Relaxed structures: Im-3m Fe(110) on I-42d CuAlSe2(110)

8 cells of Fe(110) on 1 of CuAlSe2(110), with [1-1-2] along [1-11]; the film is strained by −2.4% and −3.6% in the plane and +3.3% along its normal. The learned potential PET-MAD placed the film on the substrate, for up to three pairs of terminations. DFT then relaxed up to 6 Å on each side of the interface, with the rest of the substrate held and the rest of the film rigid, and the same atoms of each slab alone.

The interface (12 Al, 12 Cu, 48 Fe and 24 Se atoms), relaxed in r2SCAN+rVV10:
96
Lattice="6.7721 0 0 -2.1821 6.4109 0 0 0 48" pbc="T T F"
Se 3.432 2.434 6.69
Se -1.087 5.699 7.085
Al 3.074 0.429 7.73
Cu 5.287 3.404 7.696
Cu 2.54 2.913 8.832
Se 2.338 5.476 9.022
Al 4.545 6.397 9.037
Se 0.108 2.388 9.093
Cu 1.213 6.386 10.945
Se 3.455 2.398 11.027
Al -1.056 3.22 11.003
Se -1.074 5.612 11.018
Cu 0 0 12.982
Se 0.033 2.411 12.973
Al 2.295 3.205 12.982
Se 2.319 5.603 12.989
Se 3.41 2.398 14.945
Al 3.386 0 14.953
Cu -1.091 3.205 14.953
Se -1.058 5.616 14.961
Al 0 0 16.924
Se 0.023 2.398 16.932
Cu 2.295 3.205 16.924
Se 2.328 5.616 16.916
Cu 3.386 0 18.895
Se 3.419 2.411 18.903
Al -1.091 3.205 18.895
Se -1.068 5.603 18.887
Cu 0 0 20.866
Se 0.033 2.411 20.858
Al 2.295 3.205 20.866
Se 2.319 5.603 20.874
Al 3.386 0 22.837
Se 3.41 2.398 22.829
Cu -1.091 3.205 22.837
Se -1.058 5.616 22.845
Al 0.011 0.003 24.824
Se 0.021 2.402 24.815
Cu 2.281 3.201 24.794
Se 2.344 5.599 24.787
Se 3.414 2.379 26.74
Cu 1.216 6.396 26.738
Al 5.639 3.212 26.757
Se -1.067 5.613 26.807
Se 0.057 2.441 28.709
Se 2.221 5.557 28.784
Al 2.666 3.008 28.932
Cu -2.127 6.288 28.877
Fe 3.363 0.007 30.818
Fe 5.648 0.776 30.832
Fe 1.218 1.535 30.828
Fe 5.651 3.187 30.784
Fe 3.509 4.741 30.825
Fe 1.171 3.993 30.855
Fe -1.025 5.56 30.958
Fe 3.448 2.359 31.053
Fe 2.301 0.757 32.942
Fe 0.059 2.36 32.901
Fe 4.596 3.964 32.932
Fe 0.098 4.758 32.936
Fe 2.357 5.569 32.911
Fe -2.159 6.376 32.936
Fe 4.585 1.549 32.96
Fe 2.306 3.177 32.964
Fe 5.693 0.755 35
Fe 1.181 1.561 34.999
Fe 3.449 2.361 35.003
Fe -1.054 3.161 34.996
Fe 1.209 3.966 35.005
Fe 3.478 4.765 34.998
Fe -1.027 5.566 34.996
Fe 1.242 6.367 35
Fe 2.303 0.758 37.071
Fe 4.57 1.559 37.071
Fe 0.065 2.361 37.071
Fe 2.332 3.162 37.071
Fe 4.598 3.963 37.071
Fe 0.093 4.765 37.071
Fe 2.36 5.566 37.071
Fe -2.146 6.367 37.071
Fe 5.689 0.758 39.156
Fe 1.184 1.559 39.156
Fe 3.451 2.361 39.156
Fe -1.054 3.162 39.156
Fe 1.212 3.963 39.156
Fe 3.479 4.765 39.156
Fe -1.026 5.566 39.156
Fe 1.24 6.367 39.156
Fe 2.303 0.758 41.24
Fe 4.57 1.559 41.24
Fe 0.065 2.361 41.24
Fe 2.332 3.162 41.24
Fe 4.598 3.963 41.24
Fe 0.093 4.765 41.24
Fe 2.36 5.566 41.24
Fe -2.146 6.367 41.24

The slab of I-42d CuAlSe2(110) alone (12 Al, 12 Cu and 24 Se atoms), relaxed in r2SCAN+rVV10:
48
Lattice="6.7721 0 0 -2.1821 6.4109 0 0 0 35.84" pbc="T T F"
Se 3.432 2.434 6.699
Se -1.087 5.699 7.095
Al 3.074 0.429 7.74
Cu 5.287 3.404 7.706
Cu 2.54 2.913 8.842
Se 2.338 5.476 9.032
Al 4.545 6.397 9.047
Se 0.108 2.388 9.103
Se 3.455 2.398 11.037
Al -1.056 3.22 11.013
Se -1.074 5.612 11.028
Cu 1.213 6.386 10.955
Cu 0 0 12.991
Se 0.033 2.411 12.983
Al 2.295 3.205 12.991
Se 2.319 5.603 12.999
Al 3.386 0 14.963
Se 3.41 2.398 14.955
Cu -1.091 3.205 14.963
Se -1.058 5.616 14.971
Al 0 0 16.934
Se 0.023 2.398 16.942
Cu 2.295 3.205 16.934
Se 2.328 5.616 16.926
Cu 3.386 0 18.905
Se 3.419 2.411 18.913
Al -1.091 3.205 18.905
Se -1.068 5.603 18.897
Cu 0 0 20.876
Se 0.033 2.411 20.868
Al 2.295 3.205 20.876
Se 2.319 5.603 20.884
Al 3.386 0 22.847
Se 3.41 2.398 22.839
Cu -1.091 3.205 22.847
Se -1.058 5.616 22.855
Al 0.034 0.01 24.825
Se 0.014 2.402 24.812
Se 2.364 5.598 24.801
Cu 2.3 3.174 24.886
Se -0.982 5.586 26.735
Se 3.428 2.266 26.808
Al 5.634 3.184 26.792
Cu 1.448 6.113 26.995
Cu 6.374 0.183 28.136
Al 1.978 3.624 28.1
Se 0.002 2.481 28.744
Se 2.334 5.632 29.14

The strained slab of Im-3m Fe(110) alone (48 Fe atoms), relaxed in r2SCAN+rVV10:
48
Lattice="6.7721 0 0 -2.1821 6.4109 0 0 0 24" pbc="T T F"
Fe 5.708 0.752 6.811
Fe 1.203 1.553 6.811
Fe 3.47 2.354 6.811
Fe -1.036 3.156 6.811
Fe 1.231 3.957 6.811
Fe 3.498 4.759 6.811
Fe -1.007 5.56 6.811
Fe 1.259 6.361 6.811
Fe 2.322 0.752 8.879
Fe 4.589 1.553 8.879
Fe 0.084 2.354 8.879
Fe 2.35 3.156 8.879
Fe 4.617 3.957 8.879
Fe 0.112 4.759 8.879
Fe 2.379 5.56 8.879
Fe -2.127 6.361 8.879
Fe 5.708 0.752 10.958
Fe 1.203 1.553 10.958
Fe 3.47 2.355 10.958
Fe -1.036 3.156 10.958
Fe 1.231 3.957 10.958
Fe 3.498 4.759 10.958
Fe -1.007 5.56 10.958
Fe 1.259 6.361 10.958
Fe 2.322 0.752 13.042
Fe 4.589 1.553 13.042
Fe 0.084 2.355 13.042
Fe 2.35 3.156 13.042
Fe 4.617 3.957 13.042
Fe 0.112 4.759 13.042
Fe 2.379 5.56 13.042
Fe -2.127 6.361 13.042
Fe 5.708 0.752 15.127
Fe 1.203 1.553 15.127
Fe 3.47 2.355 15.127
Fe -1.036 3.156 15.127
Fe 1.231 3.957 15.127
Fe 3.498 4.759 15.127
Fe -1.007 5.56 15.127
Fe 1.259 6.361 15.127
Fe 2.322 0.752 17.211
Fe 4.589 1.553 17.211
Fe 0.084 2.355 17.211
Fe 2.35 3.156 17.211
Fe 4.617 3.957 17.211
Fe 0.112 4.759 17.211
Fe 2.379 5.56 17.211
Fe -2.127 6.361 17.211
